Relaxed structures: Fm-3m Ag(100) on P-43m Cu3NbS4(100)

13 cells of Ag(100) on 4 of Cu3NbS4(100), with [05-1] along [001]; the film is strained by +4.7% and +4.7% in the plane and −6.7% along its normal. The learned potential PET-MAD placed the film on the substrate, for up to three pairs of terminations. DFT then relaxed up to 6 Å on each side of the interface, with the rest of the substrate held and the rest of the film rigid, and the same atoms of each slab alone.

The interface (Ag78Cu48Nb16S64), relaxed in r2SCAN+rVV10:
206
Lattice="0 10.8955 0 -10.8955 0 0 0 0 46.08" pbc="T T F"
Cu -8.172 2.729 7.135
Cu -2.724 8.177 7.135
S -4.111 1.338 8.296
S -9.519 1.378 8.295
S -6.82 4.074 8.294
S -1.334 4.114 8.298
S -9.559 6.786 8.296
S -4.072 6.826 8.295
S -1.372 9.522 8.294
S -6.782 9.562 8.298
Nb -2.721 2.725 9.479
Nb -8.169 8.173 9.479
Cu -8.112 -0.001 9.625
Cu -2.788 0.004 9.627
Cu -5.443 2.66 9.629
Cu 0 2.785 9.627
Cu -2.665 5.447 9.625
Cu -8.236 5.452 9.627
Cu -10.89 8.108 9.629
Cu -5.448 8.232 9.627
Nb -8.169 2.726 9.663
Nb -2.721 8.174 9.663
S -1.407 1.406 10.879
S -4.041 4.04 10.88
S -6.855 6.854 10.879
S -9.489 9.488 10.88
S -6.842 1.391 10.985
S -9.503 4.055 10.983
S -1.394 6.839 10.985
S -4.056 9.502 10.983
Cu -8.172 2.725 12.349
Cu -2.723 2.725 12.276
Cu -8.171 8.173 12.276
Cu -2.724 8.173 12.349
S -9.506 1.389 13.701
S -4.059 1.389 13.701
S -6.837 4.059 13.701
S -1.389 4.059 13.701
S -9.506 6.837 13.701
S -4.059 6.837 13.701
S -6.837 9.506 13.701
S -1.389 9.506 13.701
Cu -8.172 0 15.036
Cu -2.724 0 15.036
Nb -8.172 2.724 15.036
Cu -5.448 2.724 15.036
Nb -2.724 2.724 15.036
Cu 0 2.724 15.036
Cu -8.172 5.448 15.036
Cu -2.724 5.448 15.036
Nb -8.172 8.172 15.036
Cu -5.448 8.172 15.036
Nb -2.724 8.172 15.036
Cu 0 8.172 15.036
S -6.837 1.389 16.37
S -1.389 1.389 16.37
S -9.506 4.059 16.37
S -4.059 4.059 16.37
S -6.837 6.837 16.37
S -1.389 6.837 16.37
S -9.506 9.506 16.37
S -4.059 9.506 16.37
Cu -8.172 2.724 17.759
Cu -2.724 2.724 17.759
Cu -8.172 8.172 17.759
Cu -2.724 8.172 17.759
S -9.506 1.389 19.149
S -4.059 1.389 19.149
S -6.837 4.059 19.149
S -1.389 4.059 19.149
S -9.506 6.837 19.149
S -4.059 6.837 19.149
S -6.837 9.506 19.149
S -1.389 9.506 19.149
Cu -8.172 0 20.483
Cu -2.724 0 20.483
Nb -8.172 2.724 20.483
Cu -5.448 2.724 20.483
Nb -2.724 2.724 20.483
Cu 0 2.724 20.483
Cu -8.172 5.448 20.483
Cu -2.724 5.448 20.483
Nb -8.172 8.172 20.483
Cu -5.448 8.172 20.483
Nb -2.724 8.172 20.483
Cu 0 8.172 20.483
S -6.837 1.389 21.818
S -1.389 1.389 21.818
S -9.506 4.059 21.818
S -4.059 4.059 21.818
S -6.837 6.837 21.818
S -1.389 6.837 21.818
S -9.506 9.506 21.818
S -4.059 9.506 21.818
Cu -8.164 8.169 23.133
Cu -2.748 2.731 23.222
Cu -8.121 2.769 23.21
Cu -2.784 8.098 23.211
S -9.453 1.436 24.509
S -9.5 6.805 24.457
S -1.418 9.386 24.519
S -6.815 9.515 24.461
S -4.056 1.411 24.559
S -6.827 4.061 24.61
S -1.478 4.064 24.576
S -4.086 6.802 24.61
Cu -10.865 2.809 25.694
Cu -2.697 10.851 25.698
Cu -8.137 0.01 25.753
Cu -8.21 5.457 25.831
Cu -0.025 8.046 25.782
Nb -8.193 8.192 25.773
Cu -5.472 8.201 25.808
Cu -5.441 2.709 25.873
Cu -2.777 5.403 25.918
Nb -8.168 2.723 25.966
Nb -2.715 2.665 25.994
Nb -2.739 8.126 25.972
S -1.145 1.213 26.945
S -9.585 9.537 27.044
S -6.776 1.276 27.129
S -9.606 4.129 27.116
S -4.121 4.05 27.238
S -1.339 6.743 27.196
S -6.925 6.886 27.202
S -4.113 9.567 27.151
Cu -2.884 0.46 28.244
Cu -8.573 8.021 28.444
Ag -3.327 2.658 29.532
Ag -5.02 0.109 29.633
Ag -0.672 0.916 29.615
Ag -7.476 1.782 29.572
Ag -9.995 3.393 29.595
Ag -5.79 4.275 29.599
Ag -1.601 5.088 29.603
Ag -10.864 7.531 29.631
Ag -2.393 9.184 29.637
Ag -8.305 5.779 29.689
Ag -4.076 6.744 29.678
Ag -6.405 8.482 29.737
Ag -9.13 10.257 29.665
Ag -2.852 0.519 31.36
Ag -8.701 8.018 31.354
Ag -9.546 1.361 31.505
Ag -5.373 2.18 31.481
Ag -1.19 3.007 31.452
Ag -7.856 3.777 31.508
Ag -3.673 4.643 31.497
Ag -10.408 5.466 31.501
Ag -6.184 6.303 31.504
Ag -1.996 7.16 31.534
Ag -4.443 8.88 31.549
Ag -0.334 9.698 31.463
Ag -7.044 10.57 31.497
Ag -0.77 0.902 33.344
Ag -8.292 5.939 33.346
Ag -6.636 8.433 33.339
Ag -9.136 10.088 33.346
Ag -4.918 0.067 33.36
Ag -7.445 1.719 33.4
Ag -3.255 2.547 33.357
Ag -9.972 3.411 33.388
Ag -5.763 4.239 33.395
Ag -1.588 5.077 33.395
Ag -4.101 6.756 33.39
Ag -10.774 7.606 33.351
Ag -2.397 9.312 33.372
Ag -2.839 0.475 35.254
Ag -9.544 1.313 35.254
Ag -5.353 2.151 35.254
Ag -1.163 2.989 35.254
Ag -7.868 3.827 35.254
Ag -3.677 4.665 35.254
Ag -10.382 5.503 35.254
Ag -6.191 6.341 35.254
Ag -2.001 7.179 35.254
Ag -8.706 8.018 35.254
Ag -4.515 8.856 35.254
Ag -0.325 9.694 35.254
Ag -7.03 10.532 35.254
Ag -4.937 0.055 37.169
Ag -0.746 0.893 37.169
Ag -7.451 1.731 37.169
Ag -3.26 2.569 37.169
Ag -9.965 3.407 37.169
Ag -5.775 4.245 37.169
Ag -1.584 5.084 37.169
Ag -8.289 5.922 37.169
Ag -4.099 6.76 37.169
Ag -10.804 7.598 37.169
Ag -6.613 8.436 37.169
Ag -2.422 9.274 37.169
Ag -9.127 10.112 37.169
Ag -2.843 0.475 39.029
Ag -9.548 1.314 39.029
Ag -5.357 2.152 39.029
Ag -1.167 2.99 39.029
Ag -7.872 3.828 39.029
Ag -3.681 4.666 39.029
Ag -10.386 5.504 39.029
Ag -6.196 6.342 39.029
Ag -2.005 7.18 39.029
Ag -8.71 8.018 39.029
Ag -4.519 8.857 39.029
Ag -0.329 9.695 39.029
Ag -7.034 10.533 39.029

The strained slab of Fm-3m Ag(100) alone (Ag78), relaxed in r2SCAN+rVV10:
78
Lattice="0 10.8955 0 -10.8955 0 0 0 0 23.04" pbc="T T F"
Ag -4.943 0.031 6.846
Ag -0.753 0.869 6.846
Ag -7.458 1.707 6.846
Ag -3.267 2.546 6.846
Ag -9.972 3.384 6.846
Ag -5.781 4.222 6.846
Ag -1.591 5.06 6.846
Ag -8.296 5.898 6.846
Ag -4.105 6.736 6.846
Ag -10.81 7.574 6.846
Ag -6.62 8.412 6.846
Ag -2.429 9.251 6.846
Ag -9.134 10.089 6.846
Ag -2.847 0.45 8.689
Ag -9.552 1.288 8.689
Ag -5.362 2.126 8.689
Ag -1.171 2.964 8.689
Ag -7.876 3.802 8.689
Ag -3.686 4.641 8.689
Ag -10.39 5.479 8.689
Ag -6.2 6.317 8.689
Ag -2.009 7.155 8.689
Ag -8.714 7.993 8.689
Ag -4.524 8.831 8.689
Ag -0.333 9.669 8.689
Ag -7.038 10.507 8.689
Ag -4.942 0.03 10.578
Ag -0.751 0.869 10.578
Ag -7.456 1.707 10.578
Ag -3.266 2.545 10.578
Ag -9.971 3.383 10.578
Ag -5.78 4.221 10.578
Ag -1.59 5.059 10.578
Ag -8.295 5.897 10.578
Ag -4.104 6.735 10.578
Ag -10.809 7.574 10.578
Ag -6.618 8.412 10.578
Ag -2.428 9.25 10.578
Ag -9.133 10.088 10.578
Ag -2.846 0.449 12.466
Ag -9.551 1.287 12.466
Ag -5.361 2.125 12.466
Ag -1.17 2.963 12.466
Ag -7.875 3.802 12.466
Ag -3.684 4.64 12.466
Ag -10.389 5.478 12.466
Ag -6.199 6.316 12.466
Ag -2.008 7.154 12.466
Ag -8.713 7.992 12.466
Ag -4.523 8.83 12.466
Ag -0.332 9.668 12.466
Ag -7.037 10.507 12.466
Ag -4.944 0.029 14.382
Ag -0.754 0.868 14.382
Ag -7.459 1.706 14.382
Ag -3.268 2.544 14.382
Ag -9.973 3.382 14.382
Ag -5.782 4.22 14.382
Ag -1.592 5.058 14.382
Ag -8.297 5.896 14.382
Ag -4.106 6.734 14.382
Ag -10.811 7.573 14.382
Ag -6.62 8.411 14.382
Ag -2.43 9.249 14.382
Ag -9.135 10.087 14.382
Ag -2.851 0.45 16.242
Ag -9.556 1.288 16.242
Ag -5.365 2.126 16.242
Ag -1.174 2.964 16.242
Ag -7.879 3.803 16.242
Ag -3.689 4.641 16.242
Ag -10.394 5.479 16.242
Ag -6.203 6.317 16.242
Ag -2.013 7.155 16.242
Ag -8.717 7.993 16.242
Ag -4.527 8.831 16.242
Ag -0.336 9.669 16.242
Ag -7.041 10.508 16.242
